Relaxed point defects in Y2Mg3N4 (P63/mmc)

Each is one defect in a periodic cell, named by the atoms that it adds and removes. Nearby atoms may have rearranged, and its site needn't be the most stable one. Unless it was free, the lattice is the bulk crystal's, which may come from another functional.

One N vacancy (Mg42N55Y28, charge +3), loosely relaxed in r2SCAN:
125
Lattice="1.7316 8.9975 0 8.6579 2.9992 0 3.4631 0 -23.3432" pbc="T T T"
Y 6.928 1.998 -21.93
Y 5.197 4.999 -21.931
Y 8.659 4.998 -21.933
Y 12.124 4.997 -21.932
Y 6.927 7.996 -21.931
Y 10.392 7.997 -21.932
Y 12.124 10.997 -21.93
N 5.193 0.997 -20.523
N 6.923 3.996 -20.524
N 10.387 3.997 -20.524
N 5.193 6.997 -20.522
N 8.656 6.995 -20.524
N 12.119 6.996 -20.524
N 10.388 9.995 -20.521
Mg 5.193 2.996 -19.599
Mg 8.656 2.999 -19.601
Mg 6.926 5.995 -19.601
Mg 10.389 5.995 -19.599
Mg 5.194 8.996 -19.599
Mg 8.657 8.992 -19.601
Mg 12.123 8.995 -19.601
Mg 5.195 0.997 -17.596
Mg 3.46 3.998 -17.595
Mg 6.921 3.994 -17.594
Mg 10.387 3.995 -17.595
Mg 5.194 6.999 -17.594
Mg 8.66 6.994 -17.593
Mg 10.388 9.995 -17.604
N 5.19 2.995 -17.532
N 8.655 2.996 -17.535
N 6.925 5.995 -17.535
N 10.39 5.993 -17.532
N 5.194 8.996 -17.531
N 8.658 8.993 -17.535
N 12.12 8.996 -17.535
Mg 5.177 2.989 -15.496
Mg 8.663 2.997 -15.505
Mg 3.462 5.992 -15.505
Mg 6.927 5.995 -15.507
Mg 10.403 5.986 -15.497
Mg 5.197 9.014 -15.496
Mg 8.655 8.998 -15.505
N 3.454 4.003 -14.474
N 6.925 3.994 -14.476
N 10.386 3.989 -14.479
N 5.191 6.998 -14.475
N 8.658 6.997 -14.478
N 6.933 10.001 -14.477
N 10.387 9.995 -14.467
Y 6.933 2.003 -13.155
Y 5.211 5.003 -13.16
Y 8.652 5.005 -13.158
Y 6.929 7.988 -13.159
Y 10.387 8.002 -13.156
Y 12.123 10.996 -13.155
Y 3.467 1.997 -13.093
N 6.926 5.997 -11.684
N 5.167 2.983 -11.626
N 8.686 3.006 -11.642
N 3.449 5.968 -11.648
N 10.409 5.984 -11.631
N 5.189 9.015 -11.632
N 8.633 9.018 -11.644
Y 10.278 3.931 -10.365
Y 3.46 4.134 -10.368
Y 7.042 9.933 -10.365
Y 6.886 4.008 -10.314
Y 5.222 7.026 -10.314
Y 8.674 6.965 -10.315
Y 10.391 9.993 -10.245
N 6.913 2.002 -8.869
N 5.194 4.972 -8.865
N 8.679 5.01 -8.863
N 3.474 8.006 -8.871
N 6.904 8.006 -8.866
N 10.393 7.982 -8.865
Mg 6.926 5.998 -7.865
Mg 8.719 3.016 -7.84
Mg 5.581 3.21 -7.759
Mg 3.447 5.94 -7.839
Mg 10.013 6.225 -7.757
Mg 5.184 8.553 -7.757
Mg 8.615 9.04 -7.84
Mg 3.463 1.998 -5.787
N 1.723 3.008 -5.816
N 5.207 3.002 -5.817
N 8.643 2.999 -5.8
N 3.472 6.013 -5.799
N 6.927 6 -5.823
N 5.193 8.985 -5.816
N 8.668 8.984 -5.799
Mg 5.187 5.022 -5.659
Mg 8.642 4.979 -5.659
Mg 6.954 7.994 -5.657
Mg 10.409 8.026 -5.651
Mg 8.675 10.967 -5.653
Mg 3.431 7.999 -5.649
Mg 1.75 2.989 -3.727
Mg 5.178 2.988 -3.727
Mg 8.649 3.001 -3.716
Mg 3.47 6.005 -3.715
Mg 6.926 5.998 -3.725
Mg 5.195 9.018 -3.727
Mg 8.662 8.99 -3.716
N 1.738 4.994 -2.863
N 5.197 4.994 -2.868
N 8.66 5 -2.868
N 3.464 8.003 -2.863
N 6.925 7.998 -2.869
N 8.653 10.993 -2.863
N 3.464 1.998 -2.844
Y 1.733 1.001 -1.399
Y 3.465 3.998 -1.4
Y 6.921 3.999 -1.404
Y 1.731 6.997 -1.399
Y 5.198 7.001 -1.404
Y 8.66 6.995 -1.404
Y 6.926 9.996 -1.399
N 1.729 2.999 -0.018
N 5.196 2.997 -0.018
N 8.655 2.997 -0.022
N 3.462 5.999 -0.022
N 6.925 5.997 -0.022
N 5.193 8.993 -0.018
N 8.658 8.995 -0.02

One N vacancy (Mg42N55Y28, charge +1), relaxed in r2SCAN:
125
Lattice="1.7316 8.9975 0 8.6579 2.9992 0 3.4631 0 -23.3432" pbc="T T T"
N 3.464 0.001 -23.336
N 5.193 3.003 -23.335
N 8.659 2.997 -23.334
N 6.932 6 -23.334
N 10.394 5.997 -23.336
N 8.655 8.996 -23.338
N 12.123 9.003 -23.338
Y 12.122 5.014 -21.959
Y 6.938 7.99 -21.959
Y 12.108 10.989 -21.959
Y 6.927 1.999 -21.931
Y 5.194 4.998 -21.93
Y 8.657 4.998 -21.931
Y 10.39 7.999 -21.933
N 5.184 0.995 -20.496
N 6.924 3.998 -20.506
N 10.397 3.994 -20.492
N 5.192 7.009 -20.493
N 8.659 6.993 -20.511
N 12.122 7.004 -20.513
N 10.381 9.997 -20.512
Mg 5.193 8.998 -19.707
Mg 5.188 2.998 -19.576
Mg 8.657 2.992 -19.577
Mg 6.929 5.999 -19.577
Mg 10.404 5.999 -19.578
Mg 8.648 8.984 -19.578
Mg 12.111 9.01 -19.579
Mg 5.198 1.002 -17.503
N 5.182 2.985 -17.507
N 8.668 2.992 -17.508
Mg 3.47 4.021 -17.507
Mg 6.924 3.997 -17.508
Mg 10.379 4.003 -17.509
N 6.917 6.008 -17.508
N 10.416 5.99 -17.508
Mg 5.194 6.992 -17.51
Mg 8.669 6.98 -17.508
N 8.631 8.982 -17.508
N 12.115 9.029 -17.508
Mg 10.364 9.993 -17.509
Mg 5.188 3 -15.439
Mg 8.657 2.991 -15.439
Mg 3.453 6.012 -15.437
Mg 6.926 6 -15.44
Mg 10.403 5.999 -15.438
Mg 8.65 8.984 -15.437
Mg 5.192 8.996 -15.31
N 3.464 4.005 -14.504
N 6.923 3.999 -14.51
N 10.397 3.994 -14.524
N 5.191 7.009 -14.52
N 8.659 6.993 -14.505
N 6.916 9.992 -14.524
N 10.381 9.997 -14.502
Y 3.463 2.014 -13.058
Y 6.926 2 -13.085
Y 5.195 4.999 -13.084
Y 8.657 4.998 -13.086
Y 6.938 7.989 -13.057
Y 10.389 7.997 -13.083
Y 12.108 10.99 -13.056
N 5.192 3.003 -11.681
N 8.658 2.996 -11.682
N 3.464 6.004 -11.679
N 6.932 6 -11.681
N 10.394 5.996 -11.68
N 5.197 8.999 -11.679
N 8.654 8.997 -11.679
Y 6.923 3.998 -10.252
Y 1.728 1 -10.246
Y 3.461 4.005 -10.245
Y 5.192 6.996 -10.245
Y 8.661 6.997 -10.246
Y 6.927 9.998 -10.246
Y 10.383 9.994 -10.245
N 6.929 2.002 -8.851
N 5.199 5 -8.851
N 8.66 4.999 -8.852
N 3.465 2.002 -8.85
N 3.464 7.999 -8.85
N 6.93 7.999 -8.85
N 10.392 7.999 -8.848
Mg 5.197 3.002 -7.893
Mg 8.659 3.002 -7.891
Mg 3.465 6.002 -7.892
Mg 6.929 6 -7.892
Mg 10.391 5.999 -7.892
Mg 5.196 9 -7.893
Mg 8.658 9 -7.892
Mg 3.466 2.001 -5.838
N 1.734 3.002 -5.837
N 5.197 3.002 -5.836
N 8.66 3.002 -5.835
Mg 5.197 5.001 -5.836
Mg 8.661 5 -5.835
N 3.465 6.001 -5.836
N 6.929 6.001 -5.837
Mg 3.465 8 -5.837
Mg 6.929 7.999 -5.838
Mg 10.392 7.999 -5.836
N 5.197 9 -5.837
N 8.66 9 -5.836
Mg 8.66 10.999 -5.835
Mg 1.734 3.002 -3.781
Mg 5.195 3.002 -3.78
Mg 8.66 3.001 -3.779
Mg 3.465 6.001 -3.78
Mg 6.928 6 -3.781
Mg 5.196 9 -3.782
Mg 8.66 9 -3.781
N 3.466 2.001 -2.821
N 1.735 5 -2.821
N 5.197 4.999 -2.822
N 8.661 5.001 -2.824
N 3.467 7.999 -2.823
N 6.929 7.999 -2.823
N 8.66 10.998 -2.823
Y 1.731 1 -1.426
Y 3.462 3.999 -1.421
Y 6.923 4 -1.427
Y 1.73 6.997 -1.427
Y 5.197 6.995 -1.428
Y 8.656 7.002 -1.428
Y 6.92 9.995 -1.427

One N vacancy (Mg42N55Y28, charge +2, atomic moments summing to 0.4 μB), loosely relaxed in r2SCAN:
125
Lattice="1.7316 8.9975 0 8.6579 2.9992 0 3.4631 0 -23.3432" pbc="T T T"
N 3.464 0.002 -23.316
N 5.192 3.002 -23.317
N 8.663 2.995 -23.315
N 6.933 6.002 -23.317
N 10.396 5.992 -23.323
N 8.649 8.998 -23.324
N 12.126 9.007 -23.325
Y 12.121 5.025 -21.97
Y 6.946 7.981 -21.97
Y 12.099 10.982 -21.97
Y 6.929 2.003 -21.934
Y 5.196 4.995 -21.934
Y 8.652 4.998 -21.935
Y 10.389 7.997 -21.941
N 6.924 3.999 -20.497
N 8.666 6.99 -20.507
N 12.123 7.012 -20.509
N 10.376 9.993 -20.508
N 5.183 0.996 -20.447
N 10.399 3.993 -20.443
N 5.195 7.011 -20.442
Mg 5.194 8.998 -19.761
Mg 5.181 3.018 -19.585
Mg 8.646 2.977 -19.586
Mg 6.95 5.997 -19.586
Mg 10.414 6.012 -19.588
Mg 8.655 8.97 -19.588
Mg 12.096 9.012 -19.588
Mg 5.318 1.081 -17.504
N 5.177 3.022 -17.508
N 8.643 2.971 -17.508
Mg 3.465 4.029 -17.508
Mg 6.924 3.998 -17.509
Mg 10.254 4.068 -17.509
N 6.953 5.997 -17.508
N 10.424 6.008 -17.508
Mg 5.202 6.85 -17.511
Mg 8.679 6.981 -17.508
N 8.645 8.965 -17.507
N 12.097 9.024 -17.508
Mg 10.362 9.985 -17.508
Mg 5.181 3.019 -15.43
Mg 8.645 2.976 -15.431
Mg 6.948 5.998 -15.431
Mg 10.414 6.012 -15.429
Mg 8.656 8.969 -15.427
Mg 12.097 9.012 -15.428
Mg 5.193 8.997 -15.255
N 10.397 3.993 -14.575
N 5.195 7.011 -14.57
N 6.915 9.993 -14.572
N 3.465 4.013 -14.506
N 6.924 4 -14.52
N 8.665 6.989 -14.51
N 10.376 9.993 -14.505
Y 6.926 2.006 -13.083
Y 5.198 4.994 -13.081
Y 8.652 4.998 -13.082
Y 10.386 7.994 -13.076
Y 3.459 2.023 -13.048
Y 6.948 7.981 -13.046
Y 12.1 10.987 -13.045
N 5.186 3 -11.699
N 8.66 2.994 -11.701
N 3.467 6.009 -11.694
N 6.934 6.003 -11.698
N 10.396 5.991 -11.69
N 5.2 9 -11.699
N 8.651 9.001 -11.692
Y 6.921 3.996 -10.254
Y 1.727 0.997 -10.244
Y 3.461 4.006 -10.238
Y 5.192 6.995 -10.244
Y 8.657 6.997 -10.241
Y 6.926 9.998 -10.242
Y 10.382 9.996 -10.237
N 3.463 2.001 -8.858
N 6.929 2.004 -8.86
N 5.2 4.999 -8.861
N 8.658 4.998 -8.863
N 3.466 7.998 -8.858
N 6.929 8 -8.856
N 10.391 7.999 -8.859
Mg 5.195 3.001 -7.891
Mg 8.66 3.002 -7.891
Mg 3.465 6.002 -7.89
Mg 6.928 6 -7.892
Mg 10.39 5.998 -7.891
Mg 5.196 9 -7.891
Mg 8.656 9.001 -7.89
Mg 3.466 2.001 -5.839
N 1.734 3.002 -5.837
N 5.197 3.002 -5.836
N 8.659 3.002 -5.836
Mg 5.196 5.001 -5.836
Mg 8.66 5 -5.834
N 3.464 6.001 -5.836
N 6.928 6.001 -5.837
Mg 3.465 8 -5.836
Mg 6.928 7.999 -5.839
Mg 10.391 7.999 -5.837
N 5.196 9 -5.836
N 8.659 9 -5.836
Mg 8.66 10.999 -5.833
Mg 1.734 3 -3.782
Mg 5.196 3.002 -3.781
Mg 8.659 3 -3.782
Mg 3.463 6.001 -3.781
Mg 6.928 5.999 -3.783
Mg 5.194 9 -3.783
Mg 8.659 9.001 -3.782
N 3.466 2.003 -2.812
N 1.735 4.998 -2.811
N 5.195 4.999 -2.814
N 8.66 5 -2.816
N 3.466 8 -2.815
N 6.929 7.999 -2.812
N 8.661 10.997 -2.813
Y 1.731 1 -1.428
Y 3.462 3.998 -1.421
Y 6.922 4.001 -1.43
Y 1.731 6.995 -1.428
Y 5.195 6.994 -1.433
Y 8.656 7.001 -1.433
Y 6.917 9.994 -1.433

One Y vacancy (Mg42N56Y27, charge -3), relaxed in r2SCAN:
125
Lattice="1.7316 8.9975 0 8.6579 2.9992 0 3.4631 0 -23.3432" pbc="T T T"
Y 6.851 1.978 -21.903
Y 5.178 4.942 -21.92
Y 8.716 5.015 -21.915
Y 10.452 7.941 -21.901
Y 6.881 8.05 -21.913
Y 12.142 11.074 -21.9
N 6.865 3.987 -20.51
N 8.692 6.951 -20.512
N 5.21 7.057 -20.506
N 10.385 9.995 -20.539
N 5.339 0.925 -20.327
N 10.253 3.908 -20.325
N 12.111 7.163 -20.324
Mg 5.074 2.943 -19.684
Mg 10.496 5.919 -19.682
Mg 5.203 9.127 -19.68
Mg 8.564 2.943 -19.59
Mg 6.922 5.997 -19.624
Mg 8.75 8.944 -19.591
Mg 12.119 9.105 -19.59
Mg 5.235 0.981 -17.754
Mg 3.455 4.046 -17.754
Mg 10.349 3.971 -17.753
N 5.159 2.985 -17.554
Mg 6.871 3.991 -17.628
N 10.414 5.975 -17.554
Mg 5.213 7.047 -17.626
Mg 8.686 6.954 -17.626
N 5.199 9.032 -17.552
N 8.602 2.99 -17.505
N 6.923 5.996 -17.54
N 8.688 8.953 -17.505
N 12.139 9.047 -17.505
Mg 10.386 9.996 -17.483
Mg 5.157 2.974 -15.519
Mg 8.653 3.035 -15.48
Mg 3.495 5.98 -15.479
Mg 6.924 5.997 -15.488
Mg 10.427 5.978 -15.518
Mg 5.191 9.039 -15.517
Mg 8.624 8.974 -15.479
N 3.464 3.993 -14.462
N 6.92 4.003 -14.48
N 10.389 4.004 -14.465
N 5.197 6.998 -14.478
N 8.652 6.992 -14.479
N 6.917 9.996 -14.462
N 10.386 9.996 -14.495
Y 3.463 1.999 -13.091
Y 6.924 2.002 -13.109
Y 5.202 4.991 -13.098
Y 8.664 5.006 -13.099
Y 6.92 7.999 -13.098
Y 10.39 7.995 -13.109
Y 12.124 11.001 -13.109
N 5.195 2.999 -11.661
N 8.656 2.999 -11.666
N 3.461 5.999 -11.669
N 6.927 5.998 -11.661
N 10.386 5.998 -11.66
N 5.193 8.996 -11.661
N 8.657 8.998 -11.667
Y 3.462 4.003 -10.251
Y 6.925 3.999 -10.252
Y 5.191 6.998 -10.254
Y 8.657 7.001 -10.251
Y 10.388 9.996 -10.258
Y 1.728 0.998 -10.25
Y 6.927 9.997 -10.247
N 3.464 2.002 -8.853
N 6.929 1.998 -8.854
N 5.196 5.001 -8.857
N 3.462 7.999 -8.858
N 6.926 7.998 -8.852
N 10.392 7.998 -8.857
N 8.659 4.999 -8.842
Mg 5.199 3.006 -7.864
Mg 8.658 2.99 -7.866
Mg 3.463 6.002 -7.865
Mg 6.918 6.004 -7.865
Mg 10.397 6.006 -7.864
Mg 5.19 8.999 -7.864
Mg 8.662 8.995 -7.864
N 1.733 2.994 -5.813
N 5.201 3.003 -5.819
N 8.653 3.003 -5.814
Mg 8.658 4.999 -5.775
N 3.463 6.001 -5.826
N 6.931 6.004 -5.814
N 5.192 9.003 -5.819
N 8.658 8.993 -5.819
Mg 3.471 2.004 -5.732
Mg 5.198 5.002 -5.709
Mg 3.459 8.002 -5.712
Mg 6.922 8.002 -5.731
Mg 10.391 7.994 -5.711
Mg 8.659 10.991 -5.729
Mg 1.731 2.991 -3.716
Mg 5.217 3.005 -3.724
Mg 8.649 3.007 -3.716
Mg 3.463 6.001 -3.745
Mg 6.935 6.003 -3.716
Mg 5.184 9.015 -3.725
Mg 8.65 8.979 -3.726
N 3.479 1.997 -2.862
N 1.735 4.988 -2.903
N 5.2 5.008 -2.906
N 3.452 8 -2.9
N 6.921 8.013 -2.866
N 8.648 10.983 -2.867
N 8.659 4.997 -2.813
Y 3.484 4.01 -1.398
Y 1.732 6.981 -1.397
Y 5.18 7.012 -1.395
Y 6.927 10.001 -1.378
Y 1.692 1.032 -1.313
Y 6.974 4.028 -1.304
Y 8.659 6.948 -1.311
N 1.865 3.088 -0.111
N 6.78 6.076 -0.11
N 1.732 8.836 -0.11
N 5.251 3.01 -0.003
N 3.463 5.997 -0.005
N 8.639 8.941 -0.004
N 5.154 9.043 -0.003

One Y vacancy (Mg42N56Y27, charge -2, atomic moments summing to 0.7 μB), relaxed in r2SCAN:
125
Lattice="1.7316 8.9975 0 8.6579 2.9992 0 3.4631 0 -23.3432" pbc="T T T"
N 8.71 3.013 -23.341
N 6.923 5.994 -23.336
N 12.106 8.945 -23.336
N 8.618 9.043 -23.337
Y 6.852 1.977 -21.9
Y 5.18 4.948 -21.919
Y 8.714 5.014 -21.923
Y 10.446 7.94 -21.91
Y 6.892 8.047 -21.904
Y 12.137 11.07 -21.902
N 6.867 3.985 -20.501
N 8.693 6.952 -20.516
N 5.21 7.055 -20.505
N 10.388 9.996 -20.541
N 5.339 0.923 -20.321
N 10.256 3.907 -20.32
N 12.111 7.161 -20.316
Mg 5.075 2.94 -19.678
Mg 10.482 5.925 -19.672
Mg 5.203 9.122 -19.674
Mg 8.559 2.94 -19.584
Mg 6.925 5.996 -19.615
Mg 8.754 8.941 -19.582
Mg 12.117 9.115 -19.583
Mg 5.244 0.974 -17.742
Mg 3.457 4.049 -17.738
Mg 10.352 3.971 -17.734
Mg 6.871 3.991 -17.605
Mg 5.223 7.044 -17.603
Mg 8.687 6.954 -17.595
N 5.155 2.979 -17.549
N 8.603 2.99 -17.504
N 6.927 5.993 -17.534
N 10.416 5.975 -17.549
N 5.2 9.033 -17.547
N 8.693 8.951 -17.501
N 12.144 9.051 -17.504
Mg 10.389 9.995 -17.45
Mg 5.156 2.972 -15.502
Mg 8.655 3.039 -15.469
Mg 3.499 5.978 -15.469
Mg 6.925 5.996 -15.476
Mg 10.429 5.978 -15.503
Mg 5.194 9.04 -15.501
Mg 8.622 8.975 -15.468
N 3.465 3.993 -14.471
N 6.919 4.002 -14.492
N 10.39 4.005 -14.473
N 5.198 6.999 -14.49
N 8.654 6.991 -14.489
N 6.917 9.996 -14.47
N 10.388 9.997 -14.512
Y 3.463 1.999 -13.085
Y 6.925 2.002 -13.106
Y 5.202 4.991 -13.095
Y 8.665 5.006 -13.095
Y 6.921 7.998 -13.095
Y 10.39 7.995 -13.107
Y 12.124 11.001 -13.107
N 5.196 3 -11.666
N 8.656 2.999 -11.67
N 3.461 6 -11.675
N 6.927 5.998 -11.665
N 10.385 5.999 -11.664
N 5.193 8.995 -11.665
N 8.658 8.998 -11.672
Y 3.461 4.004 -10.251
Y 6.924 3.999 -10.252
Y 5.19 6.998 -10.254
Y 8.656 7.002 -10.251
Y 10.388 9.995 -10.259
Y 1.729 0.998 -10.249
Y 6.927 9.998 -10.247
N 6.929 1.999 -8.851
N 5.196 5 -8.854
N 3.462 7.999 -8.855
N 10.391 7.998 -8.853
N 3.464 2.003 -8.85
N 8.658 4.999 -8.838
N 6.925 7.998 -8.848
Mg 5.198 3.006 -7.872
Mg 8.657 2.99 -7.874
Mg 3.463 6.002 -7.874
Mg 6.917 6.003 -7.874
Mg 10.396 6.006 -7.874
Mg 5.189 9 -7.873
Mg 8.661 8.996 -7.873
Mg 3.469 2.004 -5.762
N 1.731 2.996 -5.816
N 5.199 3.002 -5.822
N 8.652 3.004 -5.818
Mg 8.656 5.001 -5.804
N 3.463 6.002 -5.829
N 6.929 6.004 -5.816
Mg 6.921 8.003 -5.763
N 5.191 9.003 -5.822
N 8.657 8.994 -5.822
Mg 8.658 10.991 -5.757
Mg 5.197 5.001 -5.742
Mg 3.458 8.003 -5.744
Mg 10.39 7.996 -5.744
Mg 3.464 6.002 -3.756
Mg 1.73 2.99 -3.729
Mg 5.217 3.003 -3.736
Mg 8.648 3.008 -3.728
Mg 6.936 6.005 -3.727
Mg 5.184 9.013 -3.737
Mg 8.648 8.98 -3.736
N 1.732 4.992 -2.882
N 5.196 5.005 -2.89
N 3.448 8.002 -2.884
N 6.92 8.012 -2.852
N 8.646 10.984 -2.854
N 3.473 1.998 -2.849
N 8.655 5.001 -2.802
Y 3.484 4.008 -1.405
Y 1.729 6.979 -1.409
Y 5.18 7.018 -1.401
Y 6.931 10 -1.387
Y 1.699 1.026 -1.328
Y 6.969 4.03 -1.315
Y 8.651 6.95 -1.318
N 1.866 3.086 -0.104
N 6.779 6.075 -0.105
N 1.734 8.837 -0.104

One Mg vacancy (Mg41N56Y28, charge -2), relaxed in r2SCAN:
125
Lattice="1.7316 8.9975 0 8.6579 2.9992 0 3.4631 0 -23.3432" pbc="T T T"
N 5.193 8.996 -23.307
Y 6.948 2.008 -21.956
Y 5.197 4.982 -21.956
Y 8.648 5.014 -21.955
Y 10.396 8 -21.953
Y 12.127 4.934 -21.782
Y 6.873 8.032 -21.784
Y 12.182 11.032 -21.776
N 5.344 1.087 -20.582
N 6.926 3.998 -20.562
N 10.238 4.084 -20.588
N 5.193 6.823 -20.583
N 8.637 7.034 -20.521
N 12.1 6.962 -20.521
N 10.431 9.998 -20.518
Mg 5.25 3.02 -19.602
Mg 8.611 3.037 -19.601
Mg 6.917 5.939 -19.602
Mg 10.336 6.019 -19.608
Mg 12.129 8.936 -19.608
Mg 8.705 9.033 -19.608
Mg 5.085 0.931 -17.781
Mg 10.498 3.94 -17.772
Mg 5.187 7.124 -17.778
Mg 3.464 3.981 -17.562
N 10.376 5.977 -17.553
Mg 8.641 7.005 -17.563
N 8.646 9.017 -17.553
N 12.144 8.995 -17.553
Mg 10.402 10.006 -17.564
N 5.201 2.964 -17.546
N 8.681 3.02 -17.544
Mg 6.924 3.999 -17.475
N 6.894 6.008 -17.546
N 5.193 8.996 -17.294
Mg 5.174 2.92 -15.488
Mg 8.733 3.017 -15.487
Mg 10.39 5.937 -15.499
Mg 3.516 6.03 -15.499
Mg 6.87 6.054 -15.488
Mg 8.602 9.027 -15.499
Mg 5.196 8.996 -15.376
N 3.463 3.985 -14.504
N 6.925 3.998 -14.52
N 8.643 7.004 -14.503
N 10.398 10.005 -14.502
N 10.382 4.004 -14.393
N 5.19 6.991 -14.392
N 6.932 9.999 -14.392
Y 3.461 2.004 -13.065
Y 6.934 2.006 -13.102
Y 5.2 4.992 -13.102
Y 8.656 5.003 -13.102
Y 6.935 8 -13.063
Y 10.393 7.998 -13.133
Y 12.122 10.995 -13.064
N 3.455 5.992 -11.654
N 10.386 6.006 -11.651
N 8.668 8.996 -11.654
N 5.195 3.005 -11.642
N 8.65 2.997 -11.639
N 6.929 5.992 -11.642
N 5.195 8.998 -11.628
Y 3.461 4.008 -10.256
Y 6.925 4.001 -10.255
Y 8.664 6.999 -10.255
Y 10.386 9.993 -10.254
Y 1.729 1 -10.242
Y 5.195 6.996 -10.243
Y 6.93 10 -10.242
N 3.465 2.001 -8.833
N 6.926 1.998 -8.826
N 5.195 5.002 -8.829
N 8.662 5 -8.827
N 3.465 7.998 -8.828
N 6.929 7.998 -8.835
N 10.391 7.998 -8.83
Mg 5.193 3.005 -7.879
Mg 8.657 2.999 -7.881
Mg 3.461 5.998 -7.877
Mg 6.927 6.003 -7.877
Mg 10.394 6.003 -7.878
Mg 5.201 9.001 -7.877
Mg 8.659 8.993 -7.876
Mg 3.466 2.001 -5.785
N 1.732 3 -5.821
N 5.197 3.002 -5.822
N 8.659 3 -5.821
Mg 5.195 5.002 -5.789
Mg 8.658 4.999 -5.803
N 3.463 6.003 -5.82
N 6.928 6 -5.82
Mg 3.466 8.001 -5.801
Mg 6.929 7.999 -5.773
Mg 10.391 7.999 -5.781
N 5.197 9 -5.82
N 8.66 9 -5.82
Mg 8.66 10.997 -5.804
Mg 5.206 3.001 -3.75
Mg 1.728 2.993 -3.75
Mg 8.658 3 -3.747
Mg 3.46 6.009 -3.749
Mg 6.925 5.995 -3.746
Mg 5.195 9.004 -3.746
Mg 8.664 8.999 -3.746
N 3.465 1.998 -2.853
N 1.732 4.999 -2.854
N 6.927 7.998 -2.858
N 5.197 5 -2.85
N 8.659 4.992 -2.833
N 3.459 8.002 -2.832
N 8.665 11 -2.831
Y 1.731 1 -1.37
Y 3.466 4.001 -1.422
Y 6.932 4.001 -1.368
Y 1.733 7.004 -1.367
Y 5.182 7.014 -1.391
Y 8.656 6.978 -1.389
Y 6.948 10.007 -1.388
N 5.201 3.017 -0.051
N 1.74 2.981 -0.045
N 3.442 5.996 -0.048
N 6.91 6.018 -0.028
N 5.216 9 -0.024
N 8.648 8.973 -0.03

One Mg vacancy (Mg41N56Y28, charge -1, atomic moments summing to 0.7 μB), loosely relaxed in r2SCAN:
125
Lattice="1.7316 8.9975 0 8.6579 2.9992 0 3.4631 0 -23.3432" pbc="T T T"
N 5.196 8.996 -23.266
N 8.675 9.002 -23.339
Y 10.399 7.999 -21.969
Y 6.939 2.003 -21.948
Y 5.203 4.988 -21.947
Y 8.657 5.004 -21.949
Y 12.128 4.934 -21.766
Y 6.88 8.024 -21.765
Y 12.181 11.034 -21.759
N 6.926 3.988 -20.557
N 5.345 1.08 -20.489
N 10.237 4.085 -20.505
N 5.207 6.824 -20.495
N 8.647 7.03 -20.518
N 12.106 6.97 -20.511
N 10.436 9.993 -20.511
Mg 8.575 3.009 -19.607
Mg 5.245 3.054 -19.61
Mg 6.971 5.9 -19.612
Mg 10.347 6.066 -19.62
Mg 12.107 8.93 -19.618
Mg 8.753 9.003 -19.623
Mg 5.117 0.907 -17.932
Mg 10.439 3.986 -17.881
Mg 5.233 7.104 -17.92
N 6.895 6 -17.553
N 10.393 5.998 -17.558
N 8.637 9.002 -17.564
N 12.166 9.038 -17.554
N 5.176 2.926 -17.546
N 8.676 3.017 -17.546
Mg 3.473 4.001 -17.536
Mg 8.645 6.993 -17.545
Mg 10.394 10.007 -17.542
Mg 6.914 3.986 -17.438
N 5.149 9.017 -17.327
Mg 5.165 2.897 -15.479
Mg 8.738 3.024 -15.482
Mg 10.392 5.932 -15.497
Mg 3.53 6.048 -15.491
Mg 6.857 6.055 -15.488
Mg 8.587 9.03 -15.502
Mg 5.184 9 -15.351
N 6.917 3.994 -14.563
N 3.463 3.99 -14.539
N 8.641 7.003 -14.534
N 10.395 10.007 -14.536
N 10.387 4.003 -14.416
N 5.187 7.004 -14.422
N 6.917 9.991 -14.423
Y 3.457 2.007 -13.061
Y 6.934 1.998 -13.105
Y 5.193 4.994 -13.108
Y 8.653 5.006 -13.109
Y 6.931 7.998 -13.068
Y 10.389 8.004 -13.144
Y 12.115 10.991 -13.06
N 5.199 3.01 -11.665
N 8.646 2.999 -11.661
N 3.455 5.991 -11.668
N 6.927 5.99 -11.663
N 10.383 6.01 -11.672
N 8.666 8.995 -11.67
N 5.19 9 -11.643
Y 3.459 4.004 -10.26
Y 6.925 4.002 -10.257
Y 8.661 6.995 -10.259
Y 10.381 9.994 -10.259
Y 1.727 1.005 -10.245
Y 5.194 6.997 -10.248
Y 6.925 10.002 -10.249
N 3.465 2.002 -8.838
N 6.926 1.999 -8.834
N 5.194 5.002 -8.836
N 8.66 5.001 -8.833
N 3.463 8 -8.837
N 6.929 8 -8.844
N 10.39 7.999 -8.84
Mg 5.192 3.006 -7.879
Mg 8.656 2.999 -7.879
Mg 3.459 6 -7.879
Mg 6.928 6.005 -7.878
Mg 10.393 6.004 -7.879
Mg 5.2 9 -7.877
Mg 8.658 8.993 -7.877
Mg 3.466 2.002 -5.79
N 1.732 3 -5.818
N 5.198 3.003 -5.818
N 8.658 3 -5.816
Mg 5.195 5.003 -5.795
Mg 8.658 4.999 -5.804
N 3.463 6.003 -5.818
N 6.928 6 -5.816
Mg 3.465 8.002 -5.802
Mg 6.928 7.999 -5.775
Mg 10.391 7.998 -5.786
N 5.196 9.001 -5.816
N 8.66 8.999 -5.815
Mg 8.659 10.997 -5.804
Mg 1.73 2.992 -3.747
Mg 5.206 3.004 -3.746
Mg 8.659 3.001 -3.741
Mg 3.46 6.008 -3.746
Mg 6.925 5.994 -3.741
Mg 5.195 9.006 -3.74
Mg 8.667 9 -3.74
N 3.466 2.001 -2.826
N 1.736 4.997 -2.828
N 5.196 5 -2.823
N 8.663 4.994 -2.811
N 3.461 8 -2.81
N 6.929 7.998 -2.835
N 8.665 11.001 -2.81
Y 1.73 0.995 -1.361
Y 3.467 4 -1.407
Y 6.936 3.999 -1.361
Y 1.73 7.005 -1.359
Y 5.183 7.012 -1.382
Y 8.658 6.978 -1.382
Y 6.948 10.006 -1.381
N 1.738 2.972 -0.009
N 5.213 3.015 -0.016
N 3.439 6.005 -0.014
N 6.92 6.008 0.001
N 8.658 8.98 -0.001
